Relaxed structures from a DFT study of an O vacancy in amorphous In-Ga oxide (In:Ga = 2:1)

They can include metastable forms and reference structures, such as a clean host or a free molecule. Learned potentials proposed many of the starting structures, and made any amorphous part.

A periodic cell (Ga24In48O107, charge +2), relaxed in HSE06:
179
Lattice="13.1928 0 0 0 13.1928 0 0 0 13.1928" pbc="T T T"
O 4.549 10.476 0.05
O 4.023 2.795 0.226
O 12.189 8.319 0.153
In 8.283 9.239 0.175
O 11.902 2.837 0.342
In 5.111 6.919 0.258
In 11.292 12.129 0.336
In 1.966 7.04 0.435
Ga 0.269 1.713 0.515
O 6.671 2.526 0.616
In 3.178 11.936 0.639
O 9.441 3.301 0.706
In 0.443 9.657 0.827
In 8.065 12.261 0.762
Ga 10.991 4.486 0.91
O 6.819 7.898 0.868
O 9.588 0.517 0.962
O 1.671 0.281 1.131
Ga 10.692 7.693 1.094
In 7.749 5.973 1.339
O 4.546 0.252 1.417
Ga 5.298 3.581 1.353
O 5.755 5.29 1.362
O 1.438 2.931 1.545
O 9.857 6.02 1.589
O 3.827 7.933 1.568
O 7.172 10.54 1.569
O 12.292 0.584 1.652
O 9.485 8.997 1.835
In 5.247 9.547 1.777
O 1.875 10.802 1.848
In 8.29 1.991 1.915
O 12.151 10.962 1.936
In 3.025 1.567 2.23
O 12.242 5.09 2.189
O 1.152 7.795 2.187
O 7.267 0.159 2.463
Ga 0.389 3.963 2.635
In 0.51 12.436 2.65
O 11.487 7.805 2.821
O 4.298 11.235 2.775
O 4.353 3.105 2.893
Ga 5.55 12.641 2.981
Ga 11.501 1.323 3.216
In 10.914 9.84 3.232
O 7.626 6.328 3.34
O 7.285 3.124 3.351
O 1.523 5.157 3.486
In 7.953 9.713 3.547
In 13.024 6.712 3.615
In 2.785 7.631 3.569
O 9.356 11.268 3.567
O 9.691 1.501 3.735
O 12.651 2.73 3.671
In 9.734 6.464 3.746
O 6.057 8.774 3.669
Ga 2.751 10.809 3.811
O 4.29 6.262 3.942
O 2.109 0.767 3.966
O 4.823 0.763 4.079
Ga 6.046 6.892 4.064
O 12.427 0.138 4.314
Ga 5.768 2.392 4.261
O 9.687 4.415 4.316
O 1.062 11.287 4.304
O 6.56 11.564 4.277
In 3.34 4.434 4.383
In 8.303 12.874 4.369
O 9.339 8.389 4.522
O 3.456 9.289 4.556
Ga 8.609 2.937 4.686
O 1.139 7.538 5.048
O 11.814 9.816 5.068
In 0.599 1.804 5.236
O 11.431 6.37 5.188
Ga 3.384 0.326 5.314
O 7.189 1.494 5.275
O 5.167 3.785 5.276
In 5.356 10.213 5.35
O 3.509 11.68 5.474
O 2.288 3.108 5.587
In 12.626 11.596 5.582
In 11.047 4.381 5.855
O 6.357 6.699 5.858
In 10.649 8.402 6.156
O 7.27 9.527 6.156
O 12.113 2.595 6.371
O 9.329 2.855 6.411
O 8.928 12.791 6.373
O 4.306 1.156 6.707
O 1.675 0.751 6.785
In 10.41 1.041 6.758
Ga 0.84 7.683 6.828
In 5.463 5.006 6.863
Ga 7.294 7.842 6.925
In 6.346 0.751 7.042
O 3.669 6.089 7.047
O 11.914 12.913 7.033
Ga 2.878 2.32 7.235
In 2.57 10.686 7.152
O 4.548 9.791 7.255
In 8.349 10.967 7.342
O 6.405 11.897 7.332
O 10.246 10.078 7.436
O 0.53 11.066 7.393
O 9.053 7.564 7.452
O 12.313 8.181 7.574
O 0.743 6.08 7.757
O 11.072 4.733 7.923
O 7.245 4.768 7.866
O 2.047 8.705 7.87
O 4.109 3.622 7.994
In 4.05 7.885 7.964
O 1.425 3.199 8.223
In 0.427 13.045 8.297
In 12.279 3.108 8.449
In 8.667 3.266 8.415
In 2.416 5.057 8.418
O 6.096 7.456 8.414
In 11.975 10.196 8.52
O 7.226 1.723 8.626
Ga 5.215 11.244 8.607
O 3.487 11.932 8.566
O 10.322 1.901 8.726
In 12.145 6.299 8.78
O 8.014 9.785 9.136
Ga 9.282 8.308 9.15
O 12.867 1.409 9.48
Ga 7.101 5.646 9.48
O 3.205 1.521 9.71
O 3.01 6.894 9.703
O 12.034 11.968 9.691
In 4.695 3.029 9.884
O 10.58 7.08 9.909
O 5.734 12.568 9.932
O 4.973 9.992 9.983
O 9.025 12.448 10.008
Ga 3.256 12.924 10.123
In 10.829 0.462 10.164
In 1.351 2.489 10.226
O 12.999 4.219 10.166
O 8.468 4.42 10.194
O 5.522 4.984 10.187
O 7.997 7.155 10.172
O 0.025 9.635 10.219
O 10.34 9.635 10.241
O 1.442 12.467 10.157
In 6.429 8.579 10.272
In 7.418 0.569 10.423
In 1.552 8.22 10.401
O 2.964 4.218 10.608
O 13.081 6.924 10.686
Ga 8.936 10.773 10.773
Ga 4.093 5.941 10.921
Ga 0.156 11.429 10.908
O 6.096 2.199 11.164
In 9.397 6.048 11.43
In 11.588 8.408 11.389
O 9.043 1.804 11.516
O 5.179 7.387 11.457
Ga 12.83 5.281 11.643
O 7.378 10.024 11.639
In 5.525 11.274 11.634
O 3.84 12.797 11.909
In 7.751 3.366 12.046
O 11.465 0.503 12.118
O 1.255 2.218 12.214
O 11.146 5.309 12.386
O 1.714 8.677 12.423
O 6.793 12.886 12.434
O 7.819 5.334 12.59
O 9.722 7.848 12.565
O 13.02 11.226 12.649
O 3.468 5.78 12.741
O 9.512 11.143 12.749
In 5.225 1.114 12.797
In 2.378 3.883 12.802
Ga 10.371 1.817 12.942
O 0.879 5.33 12.977

A periodic cell (Ga24In48O107, charge +2), relaxed in r2SCAN:
179
Lattice="13.1928 0 0 0 13.1928 0 0 0 13.1928" pbc="T T T"
O 4.485 10.486 0.048
O 4.049 2.81 0.13
O 12.068 8.395 0.22
In 8.195 9.271 0.191
O 11.923 2.888 0.307
In 4.974 6.97 0.346
In 11.332 12.155 0.281
Ga 0.261 1.756 0.577
O 6.682 2.541 0.578
In 3.122 11.974 0.625
In 8.078 12.312 0.733
O 9.479 3.32 0.754
In 1.825 6.812 0.789
O 6.734 7.937 0.924
In 0.476 9.641 0.866
O 9.611 0.54 0.973
Ga 11.056 4.494 0.997
Ga 10.579 7.705 1.109
O 1.663 0.305 1.187
Ga 5.3 3.61 1.254
In 7.697 5.983 1.341
O 4.535 0.254 1.421
O 5.684 5.332 1.42
O 12.273 0.582 1.62
O 1.438 2.943 1.595
O 9.85 5.994 1.611
O 7.139 10.62 1.567
O 3.763 8.001 1.703
In 5.215 9.59 1.792
In 8.278 2.048 1.921
O 9.356 9.02 1.922
O 1.88 10.862 1.929
O 12.163 11.004 1.903
In 3.017 1.577 2.281
O 12.361 5.122 2.32
O 0.978 8.071 2.3
O 7.252 0.211 2.438
O 1.947 5.589 2.675
In 0.486 12.461 2.697
O 4.394 3.114 2.806
O 4.317 11.241 2.833
Ga 0.569 4.001 2.868
O 11.285 7.826 2.89
Ga 5.534 12.688 2.978
In 10.924 9.928 3.14
Ga 11.414 1.297 3.169
O 7.599 6.333 3.344
O 7.247 3.203 3.354
O 12.47 2.724 3.595
In 12.935 6.823 3.573
In 2.733 7.672 3.619
In 7.931 9.8 3.573
O 6.043 8.851 3.714
O 9.392 11.283 3.664
O 9.613 1.489 3.754
In 9.704 6.423 3.755
Ga 2.725 10.837 3.805
O 2.087 0.823 4.033
O 4.767 0.814 4.071
In 3.367 4.577 4.063
O 4.337 6.397 4.082
Ga 6.058 6.972 4.076
Ga 5.718 2.449 4.243
O 12.327 0.101 4.294
O 9.686 4.397 4.292
O 6.564 11.655 4.274
O 1.06 11.35 4.399
In 8.294 12.938 4.364
O 1.542 3.685 4.509
Ga 8.562 2.96 4.701
O 3.339 9.334 4.684
O 9.094 8.185 4.793
O 11.886 9.731 4.943
O 1.129 7.298 5.054
In 0.543 1.868 5.154
O 11.422 6.391 5.207
O 7.145 1.576 5.265
O 4.952 3.783 5.258
Ga 3.365 0.357 5.374
In 5.364 10.289 5.366
O 3.553 11.721 5.466
In 12.535 11.562 5.613
In 11.067 4.375 5.83
O 6.454 6.816 5.887
O 7.387 9.701 6.037
In 10.805 8.39 6.147
Ga 7.838 7.929 6.269
O 12.121 2.599 6.363
O 9.326 2.892 6.409
O 8.87 12.887 6.402
O 1.748 0.862 6.739
In 10.419 1.075 6.74
O 4.362 1.164 6.741
In 5.42 5.062 6.799
Ga 0.876 7.557 6.837
In 6.426 0.746 7.046
O 3.601 6.063 7.014
In 2.554 10.591 7.01
O 11.945 12.964 7.041
O 4.609 9.762 7.256
O 10.392 10.218 7.282
O 9.208 7.58 7.448
O 0.52 11.043 7.391
In 8.428 11.021 7.382
O 6.43 11.89 7.353
O 12.371 8.153 7.613
Ga 3 2.037 7.704
O 2.084 8.647 7.724
O 0.697 5.972 7.772
O 7.138 4.713 7.88
O 11.019 4.713 7.924
O 4.126 3.601 8.048
In 4.045 7.851 7.969
O 1.448 3.148 8.188
In 0.477 13.009 8.288
In 12.272 3.091 8.44
In 8.682 3.323 8.42
In 2.419 5.016 8.441
O 3.437 11.92 8.439
Ga 5.169 11.218 8.547
O 7.292 1.715 8.633
In 12.005 10.143 8.582
O 10.337 1.915 8.725
O 5.856 7.181 8.696
In 12.112 6.271 8.81
O 8.033 9.774 9.112
Ga 9.218 8.244 9.179
Ga 6.941 5.711 9.439
O 12.89 1.378 9.463
O 3.191 1.482 9.569
O 12.076 11.937 9.726
O 2.932 6.843 9.752
O 10.541 7.046 9.948
O 9.009 12.414 9.941
O 5.574 12.616 9.897
In 4.694 3.09 9.977
O 4.931 10.014 9.972
In 10.839 0.441 10.133
O 1.505 12.463 10.148
Ga 3.351 12.866 10.06
O 12.945 4.179 10.178
O 8.409 4.46 10.185
O 7.963 7.168 10.192
O 10.355 9.613 10.202
In 1.3 2.505 10.278
In 6.352 8.551 10.27
O 0.091 9.591 10.302
In 7.397 0.543 10.394
O 5.532 4.958 10.453
O 2.885 4.142 10.626
O 13.018 6.882 10.736
In 1.549 8.106 10.668
Ga 8.928 10.745 10.749
Ga 0.236 11.414 10.92
Ga 4.071 5.993 10.997
O 6.09 2.144 11.145
In 9.338 6.029 11.449
In 11.543 8.383 11.431
O 9.031 1.808 11.519
O 5.061 7.489 11.557
O 7.343 10.029 11.612
In 5.486 11.265 11.627
Ga 12.755 5.23 11.669
O 3.807 12.826 11.904
In 7.707 3.376 11.984
O 11.459 0.539 12.09
O 1.275 2.148 12.256
O 6.788 12.865 12.382
O 11.099 5.343 12.454
O 7.764 5.327 12.617
O 9.617 7.858 12.605
O 1.689 8.476 12.672
O 9.517 11.138 12.72
O 13.135 11.263 12.679
In 5.219 1.096 12.797
O 3.393 5.77 12.784
Ga 10.37 1.86 12.933
In 2.338 3.87 12.858
O 0.778 5.247 13.001

A periodic cell (Ga24In48O107, charge +2), relaxed in HSE06:
179
Lattice="13.1928 0 0 0 13.1928 0 0 0 13.1928" pbc="T T T"
O 4.075 2.844 0.08
O 4.5 10.513 0.059
O 12.054 8.399 0.211
In 8.194 9.264 0.191
O 11.931 2.894 0.286
In 11.316 12.151 0.26
In 4.978 6.968 0.363
Ga 0.262 1.772 0.578
O 6.691 2.537 0.578
In 3.14 11.986 0.648
In 8.067 12.304 0.736
O 9.515 3.3 0.826
In 1.819 6.797 0.781
O 6.748 7.923 0.915
In 0.466 9.632 0.851
O 9.588 0.531 0.969
Ga 11.058 4.49 1.002
Ga 10.574 7.712 1.115
O 1.667 0.305 1.213
Ga 5.306 3.603 1.242
In 7.709 5.993 1.329
O 4.527 0.29 1.426
O 5.708 5.321 1.391
O 12.263 0.587 1.596
O 1.455 2.945 1.588
O 9.858 6.002 1.628
O 7.135 10.608 1.563
O 3.785 8.012 1.701
In 5.208 9.603 1.796
In 8.273 2.031 1.925
O 9.356 9.025 1.916
O 1.867 10.855 1.889
O 12.142 11.001 1.883
In 3.004 1.575 2.307
O 12.377 5.126 2.323
O 0.979 8.052 2.283
O 7.252 0.195 2.452
O 1.985 5.584 2.644
In 0.46 12.439 2.652
O 4.401 3.103 2.79
O 4.296 11.271 2.804
Ga 0.585 4.006 2.858
O 11.283 7.849 2.894
Ga 5.53 12.696 2.988
In 10.912 9.944 3.136
Ga 11.425 1.294 3.165
O 7.599 6.328 3.33
O 7.262 3.165 3.377
O 12.496 2.711 3.576
In 12.921 6.837 3.562
In 2.735 7.657 3.596
In 7.924 9.787 3.553
O 6.055 8.844 3.705
O 9.361 11.268 3.654
O 9.624 1.475 3.761
In 9.695 6.418 3.76
Ga 2.722 10.836 3.791
In 3.383 4.568 4.028
O 4.777 0.813 4.089
O 2.109 0.863 4.072
O 4.339 6.389 4.074
Ga 6.062 6.964 4.073
O 12.351 0.094 4.262
Ga 5.731 2.438 4.257
O 9.674 4.405 4.338
O 1.056 11.354 4.346
O 6.54 11.644 4.281
In 8.284 12.919 4.374
O 1.554 3.705 4.492
O 3.372 9.328 4.611
Ga 8.584 2.935 4.71
O 9.089 8.18 4.79
O 1.123 7.295 5.031
O 11.837 9.785 4.953
In 0.551 1.894 5.15
O 4.949 3.78 5.247
O 11.411 6.399 5.195
O 7.147 1.553 5.293
Ga 3.369 0.353 5.388
In 5.355 10.264 5.358
O 3.526 11.71 5.474
In 12.573 11.585 5.591
In 11.062 4.392 5.848
O 6.458 6.801 5.88
O 7.372 9.69 6.045
In 10.797 8.4 6.139
Ga 7.835 7.922 6.26
O 12.123 2.617 6.355
O 9.324 2.878 6.431
O 8.912 12.849 6.382
O 1.733 0.877 6.76
In 10.413 1.069 6.756
O 4.351 1.152 6.763
In 5.411 5.043 6.791
Ga 0.89 7.562 6.817
O 11.954 12.975 7.01
In 6.404 0.743 7.061
O 3.626 6.059 7.061
In 2.572 10.62 7.059
O 4.614 9.774 7.256
O 10.373 10.176 7.326
O 9.202 7.584 7.44
In 8.425 11.002 7.366
O 0.53 11.062 7.379
O 6.454 11.901 7.383
O 12.379 8.158 7.584
Ga 2.988 2.034 7.727
O 2.112 8.659 7.662
O 0.729 6.013 7.809
O 7.11 4.7 7.883
O 11.074 4.735 7.917
In 4.052 7.862 7.973
O 4.119 3.584 8.066
O 1.443 3.163 8.203
In 0.457 13.02 8.282
In 12.274 3.094 8.435
In 8.644 3.295 8.426
In 2.426 5.017 8.459
O 3.464 11.919 8.475
O 7.309 1.676 8.635
In 12.016 10.14 8.567
Ga 5.196 11.225 8.57
O 10.338 1.914 8.73
O 5.848 7.203 8.719
In 12.124 6.298 8.801
O 8.047 9.785 9.119
Ga 9.221 8.254 9.167
Ga 6.928 5.716 9.43
O 12.887 1.383 9.455
O 3.17 1.484 9.589
O 12.072 11.934 9.702
O 2.931 6.879 9.774
O 10.54 7.049 9.935
O 5.6 12.611 9.924
In 4.657 3.108 10.007
O 4.965 10.018 9.982
O 9.018 12.43 9.996
In 10.841 0.438 10.13
O 1.489 12.446 10.131
Ga 3.325 12.871 10.082
O 12.932 4.161 10.189
O 8.392 4.457 10.168
O 7.968 7.163 10.179
O 10.357 9.611 10.222
In 1.279 2.516 10.284
In 6.369 8.555 10.284
O 0.098 9.581 10.276
In 7.395 0.539 10.413
O 5.512 4.972 10.445
O 2.859 4.149 10.617
O 12.993 6.875 10.743
In 1.517 8.084 10.693
Ga 8.933 10.745 10.756
Ga 0.221 11.399 10.901
Ga 4.088 6.041 11.002
O 6.072 2.149 11.134
In 9.338 6.023 11.43
In 11.515 8.37 11.436
O 9.01 1.835 11.546
O 5.098 7.498 11.584
O 7.352 10.03 11.62
In 5.493 11.268 11.635
Ga 12.74 5.214 11.671
O 3.804 12.826 11.911
In 7.679 3.374 11.966
O 11.423 0.536 12.083
O 1.281 2.153 12.257
O 6.776 12.873 12.403
O 11.088 5.336 12.454
O 7.817 5.294 12.627
O 9.608 7.844 12.609
O 1.675 8.46 12.678
O 9.507 11.136 12.74
O 13.095 11.239 12.652
In 5.212 1.102 12.796
In 2.347 3.874 12.844
O 3.396 5.788 12.774
Ga 10.36 1.863 12.948
O 0.791 5.244 12.977

A periodic cell (Ga24In48O107), relaxed in r2SCAN:
179
Lattice="13.1928 0 0 0 13.1928 0 0 0 13.1928" pbc="T T T"
O 9.686 11.227 0.011
O 9.335 3.391 0.052
In 8.418 9.505 0.249
O 4.003 2.761 0.29
O 6.681 8.219 0.302
O 12.138 8.252 0.312
In 11.489 12.25 0.326
Ga 0.374 1.811 0.473
In 3.724 6.588 0.464
O 6.672 2.696 0.618
In 0.475 6.721 0.56
In 3.224 12.014 0.61
O 9.604 0.767 0.903
In 0.605 9.702 0.879
In 8.166 12.439 0.865
Ga 10.767 4.399 1.03
O 1.749 0.398 1.088
In 7.314 6.329 1.116
O 5.42 5.464 1.192
Ga 10.533 7.574 1.154
O 4.607 0.258 1.446
Ga 5.268 3.696 1.371
O 1.435 3.046 1.511
O 12.362 0.765 1.557
O 9.646 5.942 1.59
O 7.173 10.675 1.632
In 5.307 9.546 1.677
In 8.45 2.335 1.81
O 3.841 8.113 1.831
O 12.481 5.305 1.897
O 1.961 10.932 1.903
O 12.292 11.021 1.92
O 9.329 8.898 2.006
In 3.094 1.704 2.217
O 10.437 3.081 2.339
O 0.942 7.902 2.286
O 7.337 0.334 2.491
Ga 0.492 4.102 2.672
In 0.576 12.651 2.701
O 4.399 11.242 2.819
O 4.403 3.207 2.938
O 11.284 7.715 2.897
Ga 5.61 12.711 2.989
Ga 11.447 1.692 3.134
In 10.949 9.901 3.054
O 7.391 6.498 3.157
O 7.325 3.193 3.349
O 1.5 5.292 3.643
In 2.667 7.748 3.592
In 7.924 9.862 3.621
O 9.439 11.296 3.641
O 12.782 2.922 3.729
In 9.525 6.422 3.677
O 6.034 8.886 3.711
In 12.935 6.789 3.772
Ga 2.803 10.881 3.787
O 2.139 0.85 3.945
O 4.182 6.373 3.989
O 4.824 0.836 4.064
Ga 5.882 7.003 4.066
O 12.422 0.303 4.207
O 9.809 1.431 4.268
Ga 5.74 2.514 4.251
O 1.116 11.417 4.331
O 6.615 11.703 4.314
In 8.353 12.998 4.361
O 9.434 4.6 4.581
O 9.098 8.171 4.748
O 3.338 9.374 4.719
Ga 8.544 2.952 4.773
In 3.257 4.678 4.795
O 11.862 9.737 4.877
O 1.073 7.608 5.125
In 0.616 1.852 5.247
O 11.423 6.405 5.25
Ga 3.423 0.381 5.311
O 7.125 1.601 5.3
O 5.209 3.931 5.304
In 5.391 10.318 5.386
In 12.571 11.569 5.501
O 3.61 11.733 5.502
O 2.296 3.121 5.765
O 6.331 6.891 5.899
In 10.943 4.465 5.97
O 7.445 9.713 5.968
Ga 7.819 7.916 6.136
In 10.825 8.377 6.143
O 12.138 2.686 6.366
O 8.79 12.909 6.45
In 10.443 1.115 6.494
O 9.3 2.917 6.476
O 4.37 1.141 6.731
O 1.729 0.727 6.775
O 3.473 5.927 6.786
Ga 0.817 7.537 6.915
O 11.907 12.946 6.898
In 6.435 0.639 7.031
In 5.509 5.069 6.97
In 2.592 10.535 7.001
O 9.122 7.446 7.332
O 4.715 9.574 7.277
O 10.48 10.183 7.277
O 0.548 11.015 7.281
In 8.521 11.019 7.303
Ga 2.948 2.244 7.361
O 6.417 11.755 7.385
O 12.332 8.107 7.67
O 2.103 8.614 7.689
O 0.618 5.894 7.759
O 7.323 4.711 7.89
In 3.983 7.702 7.866
O 4.146 3.66 8.031
O 10.93 4.714 8.01
In 0.415 12.966 8.168
O 1.467 3.048 8.453
In 12.277 3.062 8.454
In 8.754 3.215 8.48
In 2.345 4.961 8.456
O 10.355 1.8 8.597
In 12.115 10.065 8.618
Ga 5.304 10.894 8.647
O 3.528 11.545 8.645
O 7.096 1.761 8.664
O 5.359 6.433 8.866
In 12.087 6.181 9.003
O 8.236 9.702 8.976
Ga 8.978 8.014 9.052
O 12.829 1.318 9.428
O 3.447 1.402 9.504
Ga 7.077 5.535 9.511
O 2.856 6.802 9.625
O 12.236 11.954 9.617
In 4.909 2.915 9.798
O 9.011 12.335 9.791
O 10.356 7.122 9.944
O 5.664 12.46 9.895
In 10.828 0.339 9.996
Ga 3.581 12.807 10.008
O 12.55 4.303 10.104
O 0.553 9.817 10.112
In 1.495 1.847 10.232
O 8.607 4.455 10.21
O 7.706 7.177 10.182
O 5.264 9.738 10.159
O 1.609 12.767 10.174
In 7.442 0.493 10.386
O 10.666 9.879 10.392
Ga 8.981 10.618 10.441
Ga 4.355 5.845 10.487
O 3.251 4.278 10.618
O 5.891 4.628 10.623
O 12.937 7.178 10.648
In 1.59 8.094 10.669
Ga 0.402 11.502 10.86
O 9.005 1.72 11.202
O 6.127 2.019 11.195
In 6.274 8.284 11.311
In 9.404 6.001 11.518
In 11.472 8.361 11.483
O 7.598 10.112 11.602
In 5.644 11.279 11.668
O 4.642 7.099 11.783
In 7.604 3.467 11.915
Ga 12.484 4.318 11.89
O 3.915 12.844 11.9
O 11.419 0.474 11.978
O 1.298 2.393 12.138
O 0.786 5.168 12.497
O 7.695 5.503 12.518
O 6.876 12.864 12.454
Ga 10.27 1.825 12.646
O 11.144 5.443 12.578
O 9.668 7.901 12.635
O 0.054 11.288 12.628
In 2.539 4.072 12.703
O 1.625 8.297 12.747
In 5.305 1.134 12.878
O 11.975 2.932 13.073
O 4.513 10.468 13.169

A periodic cell (Ga24In48O107), relaxed in HSE06:
179
Lattice="13.1928 0 0 0 13.1928 0 0 0 13.1928" pbc="T T T"
O 9.333 3.391 0.073
O 9.683 11.233 0.062
O 4.003 2.771 0.26
O 6.706 8.211 0.292
O 12.132 8.236 0.308
In 8.43 9.503 0.257
In 11.489 12.24 0.302
In 3.763 6.561 0.45
Ga 0.372 1.823 0.474
O 6.679 2.684 0.614
In 0.477 6.729 0.554
In 3.257 12.015 0.643
O 9.569 0.775 0.906
In 0.594 9.707 0.855
In 8.155 12.436 0.877
Ga 10.764 4.392 1.032
O 1.757 0.4 1.106
In 7.321 6.326 1.101
O 5.444 5.446 1.185
Ga 10.537 7.571 1.167
Ga 5.269 3.68 1.35
O 4.611 0.284 1.458
O 12.359 0.754 1.528
O 1.435 3.046 1.513
O 9.663 5.941 1.609
O 7.173 10.657 1.629
In 5.31 9.538 1.671
In 8.45 2.336 1.815
O 3.872 8.084 1.807
O 12.49 5.307 1.896
O 1.956 10.923 1.867
O 12.287 11.012 1.899
O 9.34 8.899 2.005
In 3.088 1.707 2.219
O 10.444 3.065 2.34
O 0.957 7.887 2.269
O 7.337 0.303 2.515
Ga 0.493 4.104 2.673
In 0.568 12.648 2.67
O 4.384 11.259 2.793
O 4.44 3.16 2.914
O 11.294 7.733 2.903
In 10.944 9.914 3.048
Ga 5.609 12.71 3.005
Ga 11.453 1.686 3.136
O 7.394 6.483 3.138
O 7.346 3.159 3.371
O 1.499 5.283 3.649
In 2.678 7.739 3.556
In 7.916 9.856 3.614
O 9.417 11.279 3.639
O 12.794 2.912 3.722
In 9.523 6.409 3.683
O 6.047 8.867 3.696
In 12.938 6.795 3.759
Ga 2.798 10.879 3.773
O 2.16 0.874 3.965
O 4.177 6.367 3.991
O 4.847 0.818 4.104
Ga 5.886 6.982 4.052
O 12.441 0.303 4.176
O 9.813 1.418 4.283
Ga 5.746 2.508 4.26
O 1.114 11.426 4.285
O 6.596 11.674 4.324
In 8.348 12.981 4.373
O 9.442 4.593 4.595
O 3.372 9.364 4.642
O 9.095 8.157 4.745
Ga 8.565 2.932 4.786
In 3.232 4.706 4.833
O 11.831 9.777 4.88
O 1.082 7.598 5.101
In 0.618 1.86 5.245
O 11.427 6.405 5.235
Ga 3.428 0.372 5.317
O 7.126 1.594 5.333
O 5.173 3.919 5.306
In 5.368 10.277 5.363
In 12.601 11.582 5.482
O 3.585 11.716 5.511
O 2.273 3.147 5.784
O 6.338 6.866 5.88
In 10.951 4.469 5.97
O 7.424 9.694 5.971
Ga 7.814 7.902 6.124
In 10.825 8.381 6.131
O 12.14 2.693 6.37
O 8.835 12.866 6.427
In 10.437 1.11 6.506
O 9.312 2.915 6.493
O 1.708 0.751 6.787
O 4.343 1.13 6.756
O 3.477 5.92 6.798
Ga 0.823 7.552 6.893
O 11.921 12.958 6.859
In 6.404 0.64 7.044
In 5.497 5.049 6.972
In 2.603 10.576 7.061
O 9.114 7.45 7.323
O 4.715 9.589 7.278
O 10.472 10.155 7.297
O 0.56 11.042 7.267
In 8.518 10.994 7.28
Ga 2.93 2.264 7.36
O 6.451 11.773 7.429
O 12.341 8.12 7.643
O 2.127 8.631 7.622
O 0.646 5.933 7.783
In 3.981 7.709 7.848
O 7.292 4.682 7.9
O 10.98 4.738 7.99
O 4.138 3.655 8.056
In 0.395 12.982 8.153
O 1.473 3.062 8.483
In 12.268 3.07 8.457
In 8.72 3.179 8.483
In 2.346 4.974 8.473
O 10.357 1.801 8.61
In 12.118 10.061 8.609
O 7.152 1.702 8.654
Ga 5.324 10.908 8.663
O 3.55 11.554 8.68
O 5.345 6.441 8.847
In 12.099 6.192 8.999
Ga 8.968 8.004 9.042
O 8.265 9.705 8.981
O 12.824 1.323 9.418
Ga 7.063 5.522 9.511
O 3.435 1.414 9.57
O 2.854 6.856 9.621
O 12.236 11.955 9.593
In 4.826 2.965 9.873
O 10.341 7.115 9.943
O 9.024 12.35 9.857
O 5.662 12.471 9.926
In 10.833 0.33 9.989
Ga 3.584 12.818 10.043
O 12.528 4.311 10.106
O 0.6 9.838 10.05
In 1.472 1.833 10.24
O 8.59 4.447 10.196
O 7.69 7.171 10.165
O 5.311 9.756 10.171
O 1.603 12.771 10.173
In 7.435 0.498 10.398
O 10.693 9.884 10.415
Ga 9.002 10.617 10.441
Ga 4.353 5.898 10.476
O 3.228 4.345 10.618
O 5.865 4.656 10.629
O 12.916 7.217 10.626
In 1.57 8.11 10.669
Ga 0.403 11.495 10.834
O 8.959 1.75 11.23
O 6.106 2.036 11.186
In 6.3 8.296 11.312
In 9.401 5.985 11.505
In 11.438 8.34 11.494
O 7.627 10.111 11.612
In 5.662 11.283 11.68
O 4.665 7.127 11.781
In 7.611 3.454 11.918
Ga 12.472 4.319 11.892
O 3.916 12.836 11.929
O 11.372 0.471 11.97
O 1.294 2.405 12.137
O 0.766 5.176 12.502
O 7.716 5.481 12.521
O 6.869 12.87 12.471
O 11.123 5.428 12.571
O 9.662 7.884 12.645
O 0.02 11.27 12.591
Ga 10.244 1.822 12.656
In 2.526 4.093 12.71
O 1.588 8.315 12.729
In 5.301 1.136 12.874
O 11.97 2.928 13.066
O 4.541 10.482 13.18
